Relaxed surfaces of V2O3 (Ia-3)

Miller indices refer to the conventional cell with roughly a = 9.6 Å. A slab's termination, or an adsorbate's site, needn't be the most stable one. Unless it was free, the lattice is the bulk crystal's, which may come from another functional.

A (111) slab (96 O and 64 V atoms, net moment 0.1 μB), relaxed in r2SCAN with the first 74 atoms held:
160
Lattice="13.1816 0 0 6.5707 11.5323 0 0 0 24.5887" pbc="T T F"
O 13.501 4.111 10.216
O 16.272 10.058 10.195
O 3.023 4.012 10.346
O 8.428 7.161 10.344
O 9.822 9.493 10.263
O 8.47 0.896 10.35
O 11.476 0.944 10.486
O 1.483 1.26 10.478
O 6.817 9.807 10.521
V 12.994 2.24 10.764
V 11.773 5.12 10.805
V 16.279 8.006 10.764
V 11.555 10.507 10.793
V 18.164 10.518 10.778
V 8.468 10.852 10.781
V 9.921 2.155 10.922
V 6.571 7.862 10.936
V 13.207 7.888 10.899
V 3.286 2.129 10.958
V 6.847 1.987 11.128
V 4.786 4.859 11.108
V 8.287 5.239 11.117
V 14.86 5.229 11.132
V 10.132 7.753 11.128
V 14.662 10.659 11.131
O 6.396 5.945 11.346
O 5.142 2.927 11.411
O 8.342 3.283 11.393
O 3.624 0.222 11.523
O 11.353 3.356 11.539
O 16.609 6.257 11.582
O 17.95 8.615 11.584
O 6.328 0.134 11.661
O 10.122 5.726 11.694
O 13.128 6.077 11.9
O 14.761 8.717 11.883
O 11.756 8.86 11.881
O 13.324 2.08 12.688
O 8.048 10.775 12.69
O 18.218 10.937 12.708
O 3.11 2.409 12.899
O 6.91 7.994 12.92
O 9.843 1.843 12.967
O 15.019 11.044 13.048
O 15.061 4.779 13.054
O 9.614 7.895 13.05
O 6.837 2.158 13.225
O 4.885 4.827 13.19
O 8.074 5.143 13.182
V 3.117 0.357 13.469
V 5.002 2.868 13.482
V 11.575 2.858 13.497
V 8.488 3.203 13.485
V 6.403 6.123 13.469
V 5.183 9.003 13.509
V 6.591 0.213 13.64
V 13.227 0.239 13.603
V 16.512 6.037 13.626
V 9.877 6.012 13.663
V 10.152 0.104 13.832
V 14.682 3.009 13.835
V 13.438 5.87 13.832
V 11.377 8.742 13.812
V 8.269 9.112 13.836
V 14.878 9.122 13.821
O 11.733 6.81 14.115
O 14.932 7.166 14.097
O 12.986 9.828 14.05
O 10.215 4.104 14.227
O 4.762 7.239 14.243
O 4.789 0.965 14.288
O 10.018 10.14 14.286
O 12.919 4.017 14.365
O 16.713 9.609 14.399
O 5.036 3.058 7.346
O 8.204 3.111 7.313
O 6.585 5.865 7.333
O 6.816 0.233 7.641
O 16.419 5.725 7.629
O 9.772 6.077 7.614
O 13.356 5.972 7.675
O 11.505 8.661 7.714
O 14.699 8.891 7.707
O 9.643 0.145 7.795
O 14.931 3.294 7.764
O 8.437 8.622 7.778
V 6.614 4.023 8.069
V 11.54 6.666 8.106
V 15.031 6.986 8.119
V 13.01 9.909 8.108
V 5.288 1.317 8.19
V 9.597 4.19 8.157
V 4.939 6.529 8.162
V 8.294 1.44 8.331
V 13.265 4.117 8.271
V 8.011 6.762 8.35
V 9.952 9.674 8.288
V 16.338 9.821 8.305
V 3.555 3.854 8.362
V 11.284 0.899 8.532
V 1.626 1.523 8.531
O 12.869 2.042 8.54
V 6.955 9.596 8.549
O 18.38 10.499 8.595
O 8.346 11.061 8.595
O 16.798 7.899 8.842
O 10.037 2.45 8.941
O 11.438 4.668 8.875
O 11.312 11.016 8.868
O 3.544 1.825 9.006
O 6.255 7.775 8.992
O 6.625 2.315 9.23
O 5.14 4.876 9.204
O 8.09 4.87 9.22
O 14.619 6.881 9.972
O 11.631 7.05 9.984
O 13.319 9.704 9.981
O 1.593 1.059 14.598
O 11.788 1.201 14.61
O 6.538 9.974 14.615
O 5.193 3.235 15.398
O 8.065 3.225 15.374
O 6.627 5.874 15.382
O 6.96 0.325 15.593
O 16.411 5.69 15.642
O 9.694 6.291 15.584
O 9.591 0.169 15.76
O 14.997 3.459 15.751
O 8.503 8.633 15.757
O 13.54 6.078 16.046
O 11.467 8.6 16.012
O 14.602 9.123 15.989
V 12.864 10.048 16.04
V 11.621 6.616 16.076
V 15.18 7.179 16.066
V 9.693 4.262 16.208
V 5.253 1.349 16.265
V 13.133 3.955 16.322
V 4.957 6.687 16.268
V 9.862 10.005 16.276
V 8.283 1.585 16.42
V 3.659 3.916 16.404
V 7.947 6.833 16.446
V 16.628 9.844 16.35
V 11.384 1.105 16.492
V 1.723 1.438 16.488
V 6.663 4.132 16.487
V 6.823 9.747 16.495
O 11.466 4.776 16.803
O 16.762 7.998 16.843
O 11.353 11.064 16.808
O 13.053 2.105 16.922
O 9.999 2.386 16.92
O 18.281 10.689 16.906
O 8.302 11.01 16.895
O 3.48 2.04 16.98
O 6.421 7.91 16.993
O 8.208 5.061 17.236
O 6.69 2.209 17.282
O 5.057 4.959 17.263

A (111) slab (96 O and 64 V atoms, net moment 0.2 μB), relaxed in r2SCAN with the first 74 atoms held:
160
Lattice="13.1816 0 0 6.5707 11.5323 0 0 0 24.5887" pbc="T T F"
O 13.501 4.111 10.216
O 16.272 10.058 10.195
O 3.023 4.012 10.346
O 8.428 7.161 10.344
O 9.822 9.493 10.263
O 8.47 0.896 10.35
O 11.476 0.944 10.486
O 1.483 1.26 10.478
O 6.817 9.807 10.521
V 12.994 2.24 10.764
V 11.773 5.12 10.805
V 16.279 8.006 10.764
V 11.555 10.507 10.793
V 18.164 10.518 10.778
V 8.468 10.852 10.781
V 9.921 2.155 10.922
V 6.571 7.862 10.936
V 13.207 7.888 10.899
V 3.286 2.129 10.958
V 6.847 1.987 11.128
V 4.786 4.859 11.108
V 8.287 5.239 11.117
V 14.86 5.229 11.132
V 10.132 7.753 11.128
V 14.662 10.659 11.131
O 6.396 5.945 11.346
O 5.142 2.927 11.411
O 8.342 3.283 11.393
O 3.624 0.222 11.523
O 11.353 3.356 11.539
O 16.609 6.257 11.582
O 17.95 8.615 11.584
O 6.328 0.134 11.661
O 10.122 5.726 11.694
O 13.128 6.077 11.9
O 14.761 8.717 11.883
O 11.756 8.86 11.881
O 13.324 2.08 12.688
O 8.048 10.775 12.69
O 18.218 10.937 12.708
O 3.11 2.409 12.899
O 6.91 7.994 12.92
O 9.843 1.843 12.967
O 15.019 11.044 13.048
O 15.061 4.779 13.054
O 9.614 7.895 13.05
O 6.837 2.158 13.225
O 4.885 4.827 13.19
O 8.074 5.143 13.182
V 3.117 0.357 13.469
V 5.002 2.868 13.482
V 11.575 2.858 13.497
V 8.488 3.203 13.485
V 6.403 6.123 13.469
V 5.183 9.003 13.509
V 6.591 0.213 13.64
V 13.227 0.239 13.603
V 16.512 6.037 13.626
V 9.877 6.012 13.663
V 10.152 0.104 13.832
V 14.682 3.009 13.835
V 13.438 5.87 13.832
V 11.377 8.742 13.812
V 8.269 9.112 13.836
V 14.878 9.122 13.821
O 11.733 6.81 14.115
O 14.932 7.166 14.097
O 12.986 9.828 14.05
O 10.215 4.104 14.227
O 4.762 7.239 14.243
O 4.789 0.965 14.288
O 10.018 10.14 14.286
O 12.919 4.017 14.365
O 16.713 9.609 14.399
O 5.052 3.063 7.349
O 8.205 3.122 7.317
O 6.588 5.861 7.332
O 16.422 5.726 7.638
O 9.777 6.09 7.627
O 6.839 0.231 7.659
O 13.358 5.977 7.679
O 11.521 8.665 7.717
O 14.713 8.901 7.713
O 9.675 0.165 7.798
O 14.95 3.307 7.765
O 8.437 8.616 7.777
V 6.618 4.026 8.069
V 11.554 6.668 8.111
V 15.032 6.989 8.118
V 13.016 9.909 8.113
V 5.295 1.314 8.197
V 9.604 4.202 8.166
V 4.942 6.535 8.167
V 8.306 1.45 8.338
V 13.271 4.092 8.263
V 9.948 9.673 8.289
V 16.36 9.83 8.306
V 3.564 3.855 8.366
V 8.012 6.764 8.353
V 1.622 1.525 8.529
O 12.851 2.058 8.469
V 11.3 0.914 8.558
V 6.958 9.612 8.552
O 18.374 10.462 8.596
O 8.363 11.051 8.593
O 16.802 7.9 8.844
O 11.442 4.681 8.876
O 11.321 11.017 8.866
O 3.554 1.828 9.005
O 10.035 2.478 8.955
O 6.261 7.767 8.994
O 6.633 2.321 9.229
O 5.148 4.879 9.207
O 8.088 4.871 9.222
O 14.62 6.883 9.971
O 11.634 7.053 9.983
O 13.319 9.704 9.979
O 1.596 1.057 14.592
O 11.789 1.205 14.605
O 6.535 9.976 14.61
O 5.207 3.245 15.384
O 8.065 3.221 15.368
O 6.619 5.857 15.378
O 6.963 0.34 15.582
O 16.413 5.681 15.637
O 9.683 6.291 15.582
O 14.998 3.441 15.744
O 9.604 0.18 15.752
O 8.488 8.638 15.751
O 13.564 5.996 16.029
O 11.383 8.614 16.002
O 14.657 9.185 15.993
V 12.847 9.998 16.043
V 11.645 6.624 16.085
V 15.146 7.208 16.077
V 9.695 4.263 16.207
V 5.26 1.343 16.257
V 13.123 3.976 16.316
V 4.946 6.676 16.265
V 9.871 10.009 16.271
V 8.283 1.58 16.396
V 3.658 3.918 16.378
V 7.947 6.836 16.427
V 16.602 9.817 16.353
V 11.391 1.096 16.489
V 1.722 1.433 16.483
V 6.661 4.123 16.493
V 6.806 9.75 16.496
O 11.456 4.756 16.807
O 11.346 11.077 16.806
O 13.065 2.097 16.906
O 9.988 2.379 16.91
O 16.781 7.984 16.855
O 18.28 10.702 16.908
O 8.29 11.006 16.884
O 3.488 2.04 16.958
O 6.419 7.902 16.978
O 8.182 5.054 17.226
O 6.711 2.222 17.273
O 5.059 4.936 17.261

A (201) slab (120 O and 80 V atoms, net moment 4 μB), relaxed in r2SCAN:
200
Lattice="9.335 0 0 0 21.091 0 0 0 26.2104" pbc="T T F"
O 0.364 3.613 7.316
O 2.72 14.007 7.543
O 7.382 5.687 8.033
O 0.378 0.8 8.194
V 1.21 2.501 8.223
V 1.933 12.651 8.269
O 0.391 16.153 8.273
V 8.527 17.622 8.339
O 4.793 5.751 8.411
V 8.596 7.053 8.428
O 3.045 11.155 8.499
O 0.476 11.159 8.558
O 3.002 16.74 8.577
O 6.783 0.438 8.671
V 8.49 4.395 8.806
O 7.236 16.336 8.803
O 0.529 5.846 8.896
V 3.727 14.821 8.933
O 2.919 2.72 8.966
V 6.525 9.649 9.065
V 1.783 9.798 9.087
V 1.061 20.333 9.079
O 7.198 2.984 9.182
V 3.965 4.427 9.203
V 8.542 14.937 9.201
O 2.875 8.158 9.34
O 0.334 8.498 9.316
O 0.633 13.569 9.362
O 0.628 18.466 9.373
O 4.89 18.628 9.428
O 7.479 18.933 9.432
V 6.067 20.134 9.386
V 8.228 1.36 9.525
O 7.196 7.878 9.472
O 4.602 13.265 9.49
V 1.711 16.79 9.599
V 6.134 6.163 9.685
O 7.37 13.429 9.657
O 0.342 2.885 9.817
V 8.676 12.027 9.804
O 2.614 20.641 9.978
V 1.609 6.905 10.074
O 5.019 10.076 10.12
V 6.165 17.296 10.109
V 3.861 1.292 10.234
V 3.846 11.705 10.205
O 5.156 15.659 10.25
O 2.545 5.119 10.333
O 7.661 10.425 10.454
O 2.648 15.214 10.54
O 9.297 20.917 10.534
O 7.663 5.092 10.568
O 5.104 4.646 10.692
O 0.179 15.707 10.747
O 5.034 20.8 10.844
V 3.894 8.66 10.926
O 2.557 10.199 10.854
V 5.89 13.906 10.901
V 3.769 19.151 10.918
V 1.781 3.431 11.018
V 6.58 3.373 10.97
V 8.579 8.64 10.988
V 8.557 19.135 11.078
O 5.273 7.129 11.244
V 1.264 13.981 11.188
O 2.467 17.696 11.242
O 7.618 1.636 11.38
O 0.133 6.951 11.491
O 0.088 12.23 11.548
O 2.678 12.685 11.547
O 7.604 17.45 11.539
O 2.487 1.678 11.633
O 5.12 2.218 11.57
O 5.223 12.159 11.708
O 2.722 7.288 11.798
V 3.851 16.166 11.815
O 5.007 17.747 11.81
V 1.524 21.058 11.844
V 3.885 5.678 11.865
V 6.201 10.493 11.896
V 6.168 0.539 12.239
V 1.54 11.034 12.246
O 0.41 3.813 12.267
V 8.514 5.412 12.299
O 7.313 14.289 12.306
O 7.134 19.873 12.323
O 0.556 9.335 12.39
V 8.485 15.873 12.358
O 3.004 4.067 12.6
O 7.379 8.839 12.564
O 4.808 9.277 12.633
O 4.743 14.585 12.552
O 0.406 19.396 12.609
O 2.945 19.887 12.613
O 7.214 3.888 12.863
V 8.481 2.362 13.026
O 0.493 14.373 12.967
V 3.891 2.338 13.097
V 1.258 7.605 13.105
V 5.932 7.605 13.105
V 3.891 12.872 13.113
V 1.836 18.151 13.105
V 6.431 18.151 13.105
O 0.493 0.837 13.244
V 8.481 12.848 13.184
O 7.214 11.322 13.347
O 4.808 5.933 13.577
O 7.379 6.371 13.646
O 3.004 11.143 13.61
O 2.945 16.414 13.598
O 0.406 16.905 13.602
O 4.743 0.625 13.658
O 0.556 5.875 13.821
O 7.313 0.922 13.904
V 8.514 9.798 13.912
O 0.41 11.397 13.943
O 7.134 16.428 13.887
V 8.485 20.429 13.852
V 1.54 4.177 13.965
V 6.168 14.671 13.971
V 6.201 4.718 14.314
V 3.885 9.533 14.345
O 2.722 7.922 14.412
V 1.524 15.243 14.366
O 5.007 18.554 14.4
V 3.851 20.135 14.396
O 5.223 3.051 14.502
O 5.12 12.993 14.641
O 2.487 13.532 14.578
O 2.678 2.526 14.663
O 0.088 2.98 14.663
O 0.133 8.259 14.72
O 7.604 18.851 14.671
O 7.618 13.574 14.83
V 1.264 1.229 15.023
O 5.273 8.081 14.966
O 2.467 18.606 14.968
V 8.557 17.166 15.132
V 8.579 6.57 15.222
V 1.781 11.779 15.192
V 6.58 11.837 15.24
V 5.89 1.304 15.31
V 3.894 6.551 15.285
V 3.769 17.15 15.292
O 2.557 5.011 15.356
O 5.034 15.501 15.366
O 5.104 10.565 15.519
O 0.179 20.594 15.464
O 7.663 10.118 15.643
O 9.297 15.384 15.677
O 2.648 21.087 15.67
O 7.661 4.785 15.757
O 2.545 10.092 15.877
V 3.846 3.505 16.006
V 3.861 13.918 15.976
O 5.156 20.642 15.961
O 5.019 5.134 16.091
V 1.609 8.305 16.137
V 6.165 19.005 16.102
O 2.614 15.661 16.232
V 8.676 3.183 16.406
O 0.342 12.325 16.393
V 6.134 9.047 16.525
O 7.37 1.781 16.554
V 1.711 19.511 16.612
O 4.602 1.946 16.721
O 7.196 7.332 16.738
V 8.228 13.85 16.686
O 0.633 1.641 16.848
V 6.067 16.167 16.824
O 7.479 17.368 16.779
O 4.89 17.673 16.782
O 0.628 17.835 16.838
O 0.334 6.712 16.895
O 2.875 7.052 16.87
V 8.542 0.273 17.009
V 3.965 10.783 17.007
O 7.198 12.227 17.028
V 1.783 5.412 17.124
V 6.525 5.561 17.146
V 1.061 15.968 17.132
O 2.919 12.49 17.245
V 3.727 0.389 17.278
O 0.529 9.364 17.314
V 8.49 10.815 17.405
O 7.236 19.966 17.408
O 6.783 14.772 17.539
O 3.002 19.561 17.634
O 0.476 4.051 17.653
O 3.045 4.055 17.712
V 8.596 8.157 17.782
O 4.793 9.46 17.8
V 1.933 2.559 17.941
V 8.527 18.679 17.872
O 0.391 20.148 17.938
V 1.21 12.709 17.988
O 0.378 14.411 18.016
O 7.382 9.524 18.177
O 2.72 1.204 18.667
O 0.364 11.597 18.895

A (110) slab (48 O and 32 V atoms), relaxed in r2SCAN with the first 33 atoms held:
80
Lattice="8.1134 0 0 -2.5945 7.6874 0 0 0 26.5983" pbc="T T F"
V -0.172 2.67 10.791
V 2.603 6.503 10.81
O 4.949 0.776 10.86
V 2.858 0.886 11.001
O 6.025 3.147 10.987
O 3.348 4.571 10.955
O 0.628 3.877 12.136
O 6.212 5.517 12.214
V -2.442 7.578 12.216
V 5.433 1.9 12.439
O 3.392 2.241 12.354
V 0.042 5.77 12.394
O 7.473 1.652 12.541
O 2.014 6.027 12.644
V 2.552 3.993 12.659
O -0.496 7.686 12.728
O 4.794 0.71 13.871
V -0.15 3.045 13.898
O 4.839 6.984 13.886
O 5.882 3.107 13.992
V 2.844 1.237 14.087
V 5.618 5.07 14.105
O 3.681 4.678 14.155
O 1.778 2.9 14.282
O -0.426 4.982 14.25
V 2.908 6.624 14.296
O 1.955 0.092 15.431
V 5.581 1.818 15.511
O -0.407 1.965 15.509
O 1.795 5.685 15.649
V 8.088 0.043 15.689
V 2.771 3.86 15.734
O 3.659 2.006 15.836
O 2.254 3.099 7.338
O -0.793 4.217 7.359
O 0.633 6.964 7.476
V 2.878 1.208 7.64
O 4.942 1.194 7.609
O 4.476 6.605 7.58
V 2.632 7.1 7.554
V 5.767 5.197 7.715
O 1.025 0.912 7.761
V 0.385 2.836 7.814
O 4.751 3.95 8.784
V 0.283 5.707 8.909
O 7.163 1.87 9.046
V 2.792 3.868 9.042
O 2.362 5.843 8.954
V 8.069 0.043 9.061
O -1.633 5.922 9.31
O 3.214 1.948 9.434
V 5.276 2.071 9.357
O 0.782 3.837 9.463
O 0.914 0.981 10.581
V 5.253 4.936 10.623
O 0.542 6.627 10.601
O 4.546 6.875 10.7
V -0.134 5.952 15.91
O 5.868 5.78 15.958
O 3.5 7.635 16.064
V 2.548 1.176 17.213
O 5.892 2.816 17.167
O 1.747 3.075 17.246
O 3.713 4.881 17.209
V -0.165 2.666 17.418
O 0.626 0.74 17.483
O -0.469 4.66 17.464
V 2.608 6.509 17.466
O 0.685 7.031 17.558
V 5.659 4.833 17.759
O 3.454 1.828 18.747
V 3.029 3.764 18.699
O 5.844 0.024 18.839
V 7.743 0.097 18.913
V 5.431 2.02 18.919
V 0.105 5.823 18.889
O 1.819 5.125 19.109
O -1.861 6.276 19.088
O 7.381 2.035 19.18
O 4.885 3.831 19.287

A (321) slab (120 O and 80 V atoms, net moment 2.4 μB), relaxed in r2SCAN with the first 80 atoms held:
200
Lattice="8.1134 0 0 -2.4458 20.3283 0 0 0 27.9606" pbc="T T F"
V 5.166 3.711 11.586
O 3.25 4.225 11.616
O 6.425 13.973 11.625
O 2.317 14.291 11.616
O 3.807 19.263 11.589
O 4.842 9.083 11.791
O 2.104 17.321 11.826
O 6.289 2.051 11.926
V 2.594 12.345 11.911
O 3.436 6.865 12.008
O 0.512 12.434 11.98
V 5.38 7.162 12.097
V 0.124 17.357 12.086
O -0.762 7.487 12.25
O 2.173 1.941 12.265
O 4.522 12.332 12.321
V 0.082 2.091 12.362
O -1.864 17.368 12.435
O 5.966 5.289 12.466
O 0.359 0.118 12.605
O 4.365 0.391 12.624
O -0.576 10.127 12.642
V 5.587 10.695 12.676
O 4.539 15.41 12.712
V 2.421 0.07 12.853
V -0.224 5.567 12.923
V 2.61 15.732 12.923
O 0.51 15.593 12.955
O 2.063 8.795 13.115
O 0.616 3.811 13.203
V 2.644 18.841 13.168
V 2.657 3.516 13.394
V 5.514 13.711 13.383
O 4.697 3.314 13.571
V 0.132 8.587 13.619
O 0.72 18.618 13.617
V 5.49 1.543 13.835
V 0.211 11.707 13.835
O 2.336 11.845 13.785
V 2.842 7.055 13.943
O 0.906 6.701 14.117
O 4.911 7.019 14.109
O 6.402 11.99 14.081
V 5.315 16.767 14.078
O 3.398 17.282 14.108
O 7.436 1.811 14.284
O 4.698 10.049 14.318
V 5.188 5.073 14.404
O -1.676 15.107 14.419
O 3.106 5.161 14.472
O 3.585 19.921 14.501
V 2.718 10.085 14.579
V 5.529 20.219 14.589
O 1.832 0.215 14.742
O 7.116 5.059 14.814
O 2.322 14.997 14.757
O 0.731 10.096 14.928
V 0.23 15.147 14.855
O -1.999 18.345 14.959
O 2.019 2.855 15.135
O 0.507 13.175 15.098
O 4.514 13.447 15.116
V 0.068 3.423 15.168
O 7.133 8.138 15.204
V 2.57 13.126 15.345
O 3.104 8.321 15.448
V 5.204 8.459 15.416
V -0.076 18.624 15.416
O 4.658 1.522 15.608
V 5.239 11.569 15.661
O 0.765 16.867 15.696
V -0.005 6.439 15.876
V 2.805 16.572 15.886
V 2.727 1.315 16.112
O 3.315 11.346 16.109
O 4.846 16.37 16.063
V 2.805 4.435 16.327
O 4.93 4.573 16.277
V 5.639 14.599 16.327
V 2.991 20.111 16.435
O 5.321 16.605 7.378
O -0.385 14.889 7.617
V 5.853 15.018 8.101
O 7.656 2.903 8.173
V -0.148 13.116 8.414
O -0.255 17.954 8.543
V 3.03 7.805 8.595
O 6.176 12.996 8.609
V 5.955 17.79 8.578
O -0.478 6.083 8.762
O 3.825 6.156 8.834
O 0.816 11.534 8.83
V 0.378 16.113 8.914
V 0.248 1.298 9.046
V 5.872 2.599 8.959
V 5.689 5.94 9.032
O 2.164 1.118 9.145
O 3.727 9.492 9.098
O 2.282 16.376 9.195
O 2.014 4.195 9.343
V 2.537 11.035 9.287
O 6.526 0.922 9.401
O -2.035 19.632 9.427
V 0.074 4.313 9.468
V 0.083 19.604 9.492
O 0.878 14.122 9.642
V 2.77 14.594 9.71
O 4.718 14.797 9.736
O 1.987 19.5 9.76
O 6.074 4.254 9.874
O 3.381 12.594 9.899
O -0.387 9.158 9.951
V 5.723 9.397 9.974
O 1.862 7.606 10.116
O 4.879 17.468 10.15
O 4.361 2.294 10.169
O 5.837 7.364 10.164
V 2.951 17.934 10.226
V -0.184 7.302 10.278
V 2.504 2.662 10.391
V 5.31 12.877 10.387
O 0.441 2.606 10.532
V 2.538 5.692 10.505
O -0.512 16.097 10.621
O 6.22 11.218 10.715
V 0.047 10.79 10.818
V 5.339 0.578 10.856
O 0.542 5.532 11.093
O 2.077 10.543 11.09
V 5.654 15.871 11.115
V 5.722 19.006 11.304
O -0.239 19.119 11.286
V 2.903 8.771 11.397
V 0.232 14.312 11.508
O 0.897 4.716 16.584
V -0.211 9.497 16.569
O 5.996 9.968 16.624
O 1.058 19.775 16.586
O 5.075 20.073 16.595
O 7.267 2.831 16.768
O -0.527 14.895 16.786
O 0.907 7.865 16.949
V 5.324 18.124 16.917
O 3.267 18.243 16.937
O 6.178 12.675 16.968
V 5.3 2.82 17.058
V 0.022 12.99 17.071
O 1.965 13.333 17.236
O 4.906 7.719 17.32
V 2.844 7.808 17.329
O -0.827 18.169 17.274
O 3.303 2.817 17.45
O 0.62 11.05 17.464
O 1.577 0.799 17.618
O 3.099 5.876 17.648
O 7.059 6.148 17.59
O 2.21 15.945 17.658
V 0.272 16.551 17.698
V 7.836 1.238 17.791
V 5.162 5.824 17.915
V 2.554 11.46 17.907
O 5.775 1.071 17.998
O 3.311 9.636 18.063
O 4.8 14.595 18.081
V -0.232 4.278 18.177
V 0.232 19.461 18.338
V 5.371 9.328 18.518
O 5.943 3.975 18.608
O 5.093 17.53 18.65
V 0.174 7.199 18.668
O -0.709 8.931 18.753
V 2.818 14.417 18.809
V 5.551 12.854 18.922
V 3.014 17.572 18.862
O 1.173 17.969 18.896
V 2.286 2.237 19.004
O 0.432 2.589 19.011
O 3.586 12.581 19.045
O -0.419 12.783 19.034
V -0.198 10.788 19.236
O 5.969 10.988 19.215
O -0.742 15.99 19.253
O 0.691 5.45 19.376
O 2.092 7.59 19.401
V 5.35 15.852 19.462
O 3.221 0.595 19.564
V 2.643 5.616 19.567
V 5.079 0.598 19.712
O 4.572 5.753 19.785
V 2.842 9.248 19.833
O 3.238 19.318 19.783
O 1.541 10.513 19.937
V -0.269 14.387 19.938
O 3.518 15.974 19.873
O 2.941 3.731 20.032
V 4.831 3.81 20.107
O 1.433 14.315 20.134
O 4.485 8.947 20.235
O 5.992 14.151 20.356
O 5.34 2.109 20.634
